Relaxed structures from a DFT study of interstitial Mo at the 30° Shockley partial in Si (Fd-3m)

They can include metastable forms and reference structures, such as a clean host or a free molecule. Learned potentials proposed many of the starting structures, and made any amorphous part.

The defect in the dipole's cell (MoSi576, charge +1, net moment 1 μB), relaxed in r2SCAN:
577
Lattice="20.5541 -18.8822 0.9265 19.5229 18.8822 -0.7957 0 0 15.3992" pbc="T T T"
Si 11.993 9.029 -0.318
Si 27.567 9.825 -0.263
Si 16.498 5.887 -0.151
Si 25.38 6.672 -0.178
Si 25.362 9.022 -0.185
Si 14.233 9.808 -0.202
Si 14.26 12.176 -0.181
Si 16.547 3.531 -0.084
Si 23.219 3.53 -0.07
Si 23.171 5.882 -0.126
Si 18.723 6.667 -0.123
Si 18.706 9.023 -0.138
Si 20.929 9.806 -0.134
Si 20.939 12.162 -0.105
Si 23.158 12.949 -0.131
Si 16.502 12.951 -0.116
Si 23.194 15.305 -0.065
Si 21.012 2.738 -0.046
Si 27.624 2.836 -0.027
Si 16.562 15.31 -0.041
Si 18.803 16.105 -0.017
Si 12.377 -0.411 0.141
Si 18.909 -0.4 0.081
Si 14.549 0.389 0.068
Si 21.113 0.385 0.058
Si 12.421 -2.778 0.267
Si 25.761 -2.729 0.256
Si 28.088 -6.661 0.405
Si 10.288 -6.034 0.437
Si 10.283 -3.726 0.438
Si 30.329 -5.857 0.514
Si 30.352 -3.471 0.48
Si 8.048 -6.725 0.556
Si 5.877 -2.773 0.672
Si 32.614 -2.721 0.834
Si 5.951 -0.392 0.849
Si 3.787 0.409 0.941
Si 39.549 -0.409 1.065
Si 37.357 0.396 1.116
Si 4.064 2.763 1.164
Si 6.332 3.529 1.245
Si 32.825 -0.378 1.282
Si 6.376 5.894 1.32
Si 33.116 3.616 1.452
Si 33.136 5.953 1.487
Si 8.625 6.647 1.519
Si 28.7 6.725 1.615
Si 28.687 9.062 1.635
Si 10.878 9.832 1.583
Si 9.184 -0.624 1.718
Si 10.948 2.694 1.681
Si 30.911 2.869 1.667
Si 13.135 5.878 1.681
Si 26.499 5.92 1.743
Si 15.357 9.028 1.736
Si 13.171 3.516 1.762
Si 19.84 5.88 1.811
Si 15.366 6.667 1.759
Si 22.056 6.664 1.8
Si 22.037 9.017 1.788
Si 17.589 9.808 1.784
Si 24.252 9.8 1.75
Si 24.254 12.149 1.776
Si 17.608 12.167 1.812
Si 19.837 12.952 1.829
Si 28.841 -0.365 1.889
Si 24.465 0.388 1.936
Si 17.675 2.743 1.863
Si 24.31 2.737 1.866
Si 19.891 3.526 1.869
Si 26.486 3.573 1.871
Si 19.889 15.309 1.901
Si 22.114 16.106 1.884
Si 15.592 -0.4 2.042
Si 22.261 -0.403 1.975
Si 11.244 0.368 2.038
Si 17.797 0.39 2.003
Si 17.974 -16.118 2.104
Si 20.197 -15.319 2.083
Si 20.174 -3.537 2.113
Si 15.723 -2.754 2.129
Si 22.391 -2.754 2.119
Si 20.242 -12.962 2.153
Si 15.825 -12.154 2.208
Si 22.472 -12.177 2.169
Si 15.824 -9.806 2.232
Si 22.488 -9.818 2.198
Si 18.04 -9.025 2.194
Si 24.72 -9.039 2.245
Si 18.015 -6.672 2.181
Si 24.709 -6.676 2.222
Si 13.57 -5.904 2.245
Si 20.233 -5.89 2.171
Si 13.525 -3.551 2.194
Si 26.904 -3.522 2.217
Si 26.941 -5.887 2.3
Si 9.169 -2.884 2.329
Si 29.125 -2.696 2.3
Si 30.897 0.61 2.258
Si 29.201 -9.853 2.403
Si 11.387 -9.061 2.353
Si 11.375 -6.723 2.374
Si 31.456 -6.671 2.471
Si 6.941 -5.955 2.501
Si 6.96 -3.617 2.547
Si 33.703 -5.91 2.663
Si 33.753 -3.546 2.741
Si 7.254 0.365 2.699
Si 36.019 -2.776 2.818
Si 2.717 -0.407 2.858
Si 0.527 0.398 2.909
Si 36.293 -0.421 3.037
Si 34.13 0.384 3.127
Si 7.476 2.705 3.153
Si 34.205 2.764 3.319
Si 32.029 6.721 3.429
Si 9.746 3.432 3.538
Si 29.795 3.722 3.549
Si 9.752 5.824 3.478
Si 29.79 6.029 3.546
Si 11.995 9.024 3.535
Si 11.988 6.644 3.58
Si 27.579 9.817 3.587
Si 14.314 2.736 3.729
Si 27.664 2.76 3.73
Si 16.492 5.883 3.701
Si 23.175 5.885 3.724
Si 18.719 6.665 3.728
Si 25.382 6.686 3.679
Si 18.705 9.022 3.712
Si 25.365 9.034 3.668
Si 14.232 9.809 3.651
Si 20.929 9.807 3.716
Si 14.257 12.178 3.674
Si 20.945 12.164 3.743
Si 23.167 12.95 3.718
Si 16.498 12.951 3.741
Si 27.694 0.392 3.8
Si 21.009 2.74 3.807
Si 16.539 3.526 3.768
Si 23.211 3.532 3.79
Si 16.553 15.31 3.817
Si 23.215 15.308 3.781
Si 18.791 16.104 3.84
Si 18.948 -0.398 3.919
Si 25.521 -0.402 3.901
Si 14.436 0.386 3.95
Si 21.151 0.388 3.897
Si 21.28 -16.117 4
Si 16.887 -15.312 4.048
Si 23.521 -15.322 4.024
Si 19.053 -2.751 4.028
Si 12.223 -0.428 4.048
Si 16.92 -12.957 4.114
Si 23.576 -12.962 4.097
Si 19.139 -12.171 4.087
Si 19.146 -9.815 4.116
Si 21.37 -9.033 4.12
Si 21.35 -6.677 4.104
Si 16.903 -5.892 4.107
Si 23.575 -5.899 4.132
Si 16.846 -3.54 4.054
Si 23.522 -3.543 4.065
Si 12.414 -2.774 4.125
Si 25.742 -2.748 4.104
Si 25.818 -12.187 4.162
Si 12.51 -9.83 4.248
Si 25.844 -9.82 4.183
Si 14.715 -9.027 4.167
Si 14.693 -6.678 4.158
Si 28.084 -9.04 4.3
Si 28.093 -6.66 4.251
Si 10.244 -5.913 4.295
Si 30.331 -5.842 4.348
Si 10.224 -3.552 4.302
Si 30.346 -3.451 4.285
Si 8.044 -6.72 4.409
Si 5.918 -2.793 4.515
Si 6.13 -0.431 4.638
Si 32.632 -2.738 4.657
Si 3.923 0.391 4.745
Si 30.935 0.606 4.712
Si 32.988 -0.407 5.018
Si 39.499 -0.41 4.955
Si 37.309 0.396 5.016
Si 4.084 2.755 5.004
Si 6.346 3.519 5.079
Si 6.385 5.888 5.161
Si 33.136 3.614 5.261
Si 33.143 5.951 5.327
Si 30.936 2.86 5.369
Si 8.63 6.646 5.364
Si 10.875 9.839 5.429
Si 10.92 2.68 5.547
Si 13.126 5.868 5.537
Si 28.694 6.731 5.504
Si 28.687 9.065 5.505
Si 13.157 3.501 5.619
Si 26.531 3.551 5.639
Si 26.5 5.904 5.591
Si 15.36 6.66 5.611
Si 22.057 6.665 5.649
Si 15.355 9.023 5.587
Si 22.035 9.017 5.638
Si 17.589 9.803 5.634
Si 24.249 9.8 5.604
Si 24.249 12.148 5.633
Si 28.979 -0.369 5.657
Si 17.675 2.743 5.711
Si 24.337 2.741 5.71
Si 19.888 3.528 5.719
Si 19.841 5.881 5.66
Si 17.612 12.162 5.66
Si 19.841 12.95 5.677
Si 19.896 15.308 5.745
Si 22.123 16.107 5.725
Si 15.627 -0.401 5.847
Si 22.239 -0.405 5.849
Si 17.822 0.392 5.825
Si 24.434 0.388 5.821
Si 20.186 -15.318 5.937
Si 17.959 -16.117 5.957
Si 20.237 -12.961 6.005
Si 22.467 -12.174 6.022
Si 22.487 -9.814 6.048
Si 18.04 -9.025 6.046
Si 18.013 -6.673 6.035
Si 20.23 -5.892 6.023
Si 13.532 -3.555 6.043
Si 20.172 -3.538 5.965
Si 15.729 -2.755 5.971
Si 22.388 -2.757 5.97
Si 11.087 0.348 5.989
Si 15.829 -12.153 6.052
Si 15.824 -9.805 6.082
Si 24.721 -9.035 6.096
Si 24.714 -6.672 6.071
Si 13.576 -5.907 6.087
Si 26.949 -5.881 6.146
Si 26.917 -3.514 6.061
Si 29.154 -2.695 6.131
Si 11.388 -9.065 6.177
Si 11.379 -6.729 6.175
Si 29.201 -9.853 6.251
Si 31.448 -6.66 6.314
Si 9.143 -2.874 6.308
Si 6.936 -5.96 6.359
Si 6.943 -3.622 6.428
Si 33.694 -5.904 6.517
Si 33.737 -3.538 6.597
Si 35.998 -2.769 6.675
Si 2.778 -0.406 6.658
Si 0.585 0.398 6.723
Si 7.089 0.394 6.652
Si 36.169 -0.406 6.924
Si 9.139 -0.621 6.963
Si 33.968 0.419 7.019
Si 7.447 2.724 7.023
Si 34.166 2.78 7.168
Si 9.744 5.831 7.332
Si 32.032 6.719 7.272
Si 9.731 3.442 7.394
Si 29.847 3.56 7.359
Si 29.831 5.915 7.38
Si 11.982 6.651 7.431
Si 11.991 9.032 7.384
Si 27.569 9.821 7.44
Si 27.666 2.758 7.538
Si 25.38 6.671 7.521
Si 25.363 9.021 7.518
Si 14.232 9.81 7.499
Si 14.259 12.177 7.52
Si 27.829 0.414 7.585
Si 14.328 2.735 7.578
Si 16.547 3.531 7.619
Si 23.215 3.529 7.624
Si 16.498 5.887 7.551
Si 23.17 5.882 7.576
Si 18.723 6.667 7.579
Si 18.706 9.023 7.564
Si 20.929 9.806 7.568
Si 20.939 12.162 7.597
Si 23.158 12.949 7.571
Si 16.501 12.951 7.585
Si 23.194 15.306 7.636
Si 25.622 -0.401 7.716
Si 21.009 2.737 7.653
Si 16.561 15.31 7.658
Si 18.802 16.105 7.684
Si 21.291 -16.117 7.841
Si 12.377 -0.411 7.841
Si 18.909 -0.4 7.78
Si 14.549 0.388 7.769
Si 21.113 0.383 7.757
Si 16.866 -15.317 7.9
Si 23.531 -15.324 7.864
Si 23.582 -12.964 7.94
Si 19.134 -12.173 7.938
Si 16.838 -3.538 7.905
Si 23.529 -3.538 7.912
Si 19.046 -2.753 7.879
Si 25.755 -2.75 7.947
Si 16.912 -12.959 7.964
Si 25.824 -12.194 8.006
Si 19.146 -9.816 7.966
Si 25.845 -9.825 8.031
Si 14.709 -9.032 8.017
Si 21.37 -9.033 7.97
Si 14.682 -6.682 8.01
Si 21.354 -6.676 7.953
Si 16.893 -5.892 7.958
Si 23.58 -5.896 7.98
Si 12.421 -2.779 7.967
Si 12.495 -9.817 8.097
Si 28.083 -9.042 8.148
Si 28.089 -6.661 8.101
Si 10.288 -6.035 8.138
Si 10.283 -3.727 8.138
Si 30.333 -3.454 8.138
Si 30.326 -5.843 8.2
Si 8.049 -6.728 8.259
Si 5.877 -2.773 8.373
Si 32.606 -2.731 8.521
Si 5.951 -0.392 8.55
Si 3.786 0.41 8.642
Si 39.552 -0.409 8.768
Si 37.36 0.396 8.818
Si 32.857 -0.392 8.945
Si 4.064 2.764 8.864
Si 6.332 3.53 8.945
Si 6.376 5.895 9.02
Si 33.116 3.607 9.134
Si 33.136 5.945 9.178
Si 8.625 6.649 9.219
Si 30.908 2.859 9.307
Si 28.709 6.708 9.315
Si 28.691 9.051 9.337
Si 10.874 9.844 9.282
Si 9.184 -0.624 9.418
Si 10.948 2.694 9.381
Si 26.507 3.553 9.438
Si 13.134 5.88 9.381
Si 26.507 5.91 9.44
Si 15.356 9.03 9.437
Si 13.171 3.516 9.463
Si 19.842 5.879 9.512
Si 15.365 6.668 9.459
Si 22.059 6.662 9.503
Si 22.038 9.015 9.489
Si 17.588 9.809 9.484
Si 24.253 9.799 9.452
Si 24.254 12.148 9.477
Si 17.607 12.168 9.513
Si 19.836 12.952 9.53
Si 28.844 -0.393 9.56
Si 24.468 0.38 9.628
Si 17.679 2.742 9.566
Si 24.321 2.731 9.554
Si 19.898 3.525 9.572
Si 19.888 15.309 9.601
Si 22.112 16.107 9.585
Si 15.594 -0.401 9.742
Si 22.263 -0.408 9.673
Si 11.244 0.368 9.738
Si 17.799 0.39 9.703
Si 17.967 -16.118 9.795
Si 20.193 -15.32 9.78
Si 20.174 -3.539 9.812
Si 15.724 -2.755 9.829
Si 22.392 -2.759 9.817
Si 30.901 0.596 9.818
Si 20.241 -12.962 9.852
Si 15.824 -12.157 9.904
Si 22.471 -12.178 9.868
Si 15.822 -9.808 9.93
Si 22.487 -9.819 9.897
Si 18.038 -9.027 9.893
Si 24.72 -9.04 9.944
Si 18.014 -6.674 9.88
Si 24.709 -6.678 9.921
Si 13.57 -5.906 9.944
Si 20.232 -5.893 9.87
Si 13.526 -3.553 9.894
Si 26.903 -3.526 9.914
Si 26.941 -5.89 9.999
Si 9.169 -2.884 10.029
Si 29.129 -2.706 9.987
Si 29.2 -9.85 10.103
Si 11.389 -9.066 10.051
Si 11.375 -6.727 10.073
Si 31.449 -6.653 10.166
Si 6.942 -5.956 10.201
Si 6.96 -3.617 10.247
Si 33.7 -5.905 10.363
Si 33.745 -3.541 10.438
Si 7.255 0.366 10.399
Si 36.014 -2.776 10.516
Si 2.716 -0.407 10.56
Si 0.525 0.399 10.612
Si 36.288 -0.421 10.737
Si 34.121 0.38 10.823
Si 7.476 2.706 10.852
Si 34.206 2.757 11.003
Si 32.033 6.714 11.124
Si 9.746 3.433 11.238
Si 29.809 3.701 11.202
Si 9.752 5.825 11.178
Si 11.992 9.03 11.233
Si 27.6 2.783 11.348
Si 29.796 6.014 11.257
Si 11.987 6.649 11.279
Si 27.582 9.813 11.285
Si 14.315 2.736 11.429
Si 16.493 5.883 11.4
Si 23.182 5.881 11.426
Si 18.719 6.665 11.428
Si 25.391 6.675 11.375
Si 18.705 9.022 11.411
Si 25.369 9.026 11.366
Si 14.231 9.813 11.351
Si 20.929 9.807 11.416
Si 14.254 12.182 11.375
Si 20.945 12.164 11.443
Si 16.495 12.953 11.441
Si 23.167 12.951 11.417
Si 27.693 0.307 11.474
Si 21.028 2.74 11.508
Si 16.541 3.525 11.468
Si 23.239 3.528 11.488
Si 16.549 15.313 11.517
Si 23.215 15.309 11.48
Si 18.788 16.105 11.54
Si 18.951 -0.398 11.619
Si 25.503 -0.416 11.604
Si 14.436 0.386 11.649
Si 21.155 0.387 11.596
Si 21.277 -16.116 11.698
Si 16.889 -15.313 11.745
Si 23.519 -15.321 11.723
Si 19.055 -2.751 11.727
Si 12.224 -0.429 11.748
Si 16.919 -12.957 11.811
Si 23.576 -12.962 11.797
Si 19.139 -12.172 11.786
Si 19.145 -9.816 11.815
Si 21.369 -9.036 11.819
Si 21.347 -6.68 11.804
Si 16.903 -5.893 11.806
Si 23.573 -5.905 11.831
Si 23.518 -3.551 11.765
Si 16.847 -3.54 11.753
Si 12.414 -2.774 11.824
Si 25.737 -2.757 11.801
Si 25.818 -12.186 11.862
Si 12.51 -9.834 11.947
Si 25.844 -9.818 11.884
Si 14.715 -9.029 11.866
Si 14.693 -6.68 11.857
Si 28.084 -9.037 12.001
Si 28.092 -6.656 11.951
Si 10.245 -5.914 11.994
Si 10.224 -3.553 12.001
Si 30.344 -3.432 11.993
Si 8.046 -6.723 12.108
Si 30.328 -5.83 12.054
Si 5.918 -2.792 12.214
Si 30.919 0.564 12.219
Si 6.131 -0.43 12.337
Si 32.631 -2.727 12.362
Si 3.923 0.392 12.445
Si 32.971 -0.387 12.726
Si 39.492 -0.409 12.657
Si 37.298 0.395 12.72
Si 4.083 2.756 12.703
Si 6.346 3.52 12.778
Si 6.385 5.888 12.861
Si 31.049 2.857 13.011
Si 33.214 3.632 12.986
Si 33.142 5.971 13.033
Si 8.63 6.646 13.064
Si 10.874 9.842 13.129
Si 29.025 -0.463 13.25
Si 10.92 2.68 13.246
Si 13.125 5.868 13.234
Si 28.704 6.734 13.205
Si 28.691 9.068 13.204
Mo 28.831 2.001 13.258
Si 13.156 3.501 13.317
Si 26.516 5.912 13.293
Si 15.36 6.66 13.309
Si 22.058 6.664 13.347
Si 15.355 9.023 13.285
Si 22.036 9.016 13.336
Si 17.588 9.804 13.333
Si 24.251 9.798 13.3
Si 24.249 12.147 13.33
Si 17.68 2.744 13.409
Si 24.351 2.729 13.423
Si 19.895 3.527 13.416
Si 26.537 3.566 13.382
Si 19.842 5.881 13.358
Si 17.612 12.163 13.359
Si 19.841 12.951 13.376
Si 19.895 15.308 13.443
Si 22.123 16.107 13.424
Si 15.628 -0.401 13.546
Si 17.824 0.391 13.523
Si 24.433 0.383 13.525
Si 20.184 -15.318 13.637
Si 22.237 -0.406 13.551
Si 17.956 -16.118 13.656
Si 20.237 -12.96 13.705
Si 22.467 -12.173 13.722
Si 22.488 -9.813 13.748
Si 18.041 -9.024 13.746
Si 18.013 -6.672 13.735
Si 20.231 -5.892 13.723
Si 13.532 -3.555 13.742
Si 20.172 -3.538 13.666
Si 15.729 -2.754 13.67
Si 22.389 -2.757 13.67
Si 11.087 0.348 13.688
Si 15.835 -12.151 13.753
Si 15.825 -9.802 13.783
Si 24.722 -9.033 13.797
Si 24.715 -6.668 13.773
Si 13.577 -5.907 13.786
Si 26.951 -5.876 13.847
Si 26.911 -3.505 13.767
Si 11.392 -9.064 13.876
Si 11.38 -6.728 13.874
Si 29.168 -2.73 13.894
Si 29.201 -9.852 13.951
Si 31.447 -6.657 14.016
Si 9.143 -2.874 14.007
Si 6.936 -5.959 14.055
Si 6.942 -3.622 14.126
Si 33.692 -5.9 14.219
Si 33.736 -3.532 14.302
Si 35.997 -2.768 14.377
Si 2.777 -0.406 14.356
Si 0.584 0.398 14.421
Si 7.09 0.394 14.351
Si 36.147 -0.403 14.627
Si 9.14 -0.621 14.662
Si 33.937 0.426 14.743
Si 7.447 2.724 14.722
Si 34.183 2.779 14.908
Si 9.745 5.83 15.032
Si 32.03 6.724 14.982
Si 9.731 3.442 15.093
Si 29.823 3.578 15.142
Si 29.826 5.924 15.085
Si 11.983 6.649 15.129
Si 27.824 0.469 15.304
Si 14.328 2.735 15.275
Si 25.631 -0.372 15.419
Si 21.29 -16.116 15.54
Si 16.881 -15.315 15.608
Si 23.53 -15.324 15.563
Si 23.582 -12.964 15.64
Si 19.136 -12.171 15.639
Si 16.838 -3.537 15.605
Si 23.534 -3.526 15.614
Si 19.046 -2.752 15.579
Si 16.913 -12.957 15.668
Si 25.824 -12.194 15.706
Si 19.148 -9.813 15.666
Si 25.845 -9.825 15.731
Si 14.71 -9.03 15.718
Si 21.373 -9.029 15.67
Si 14.682 -6.681 15.71
Si 21.357 -6.671 15.653
Si 16.893 -5.891 15.658
Si 23.585 -5.887 15.681
Si 12.495 -9.812 15.799
Si 28.083 -9.042 15.849
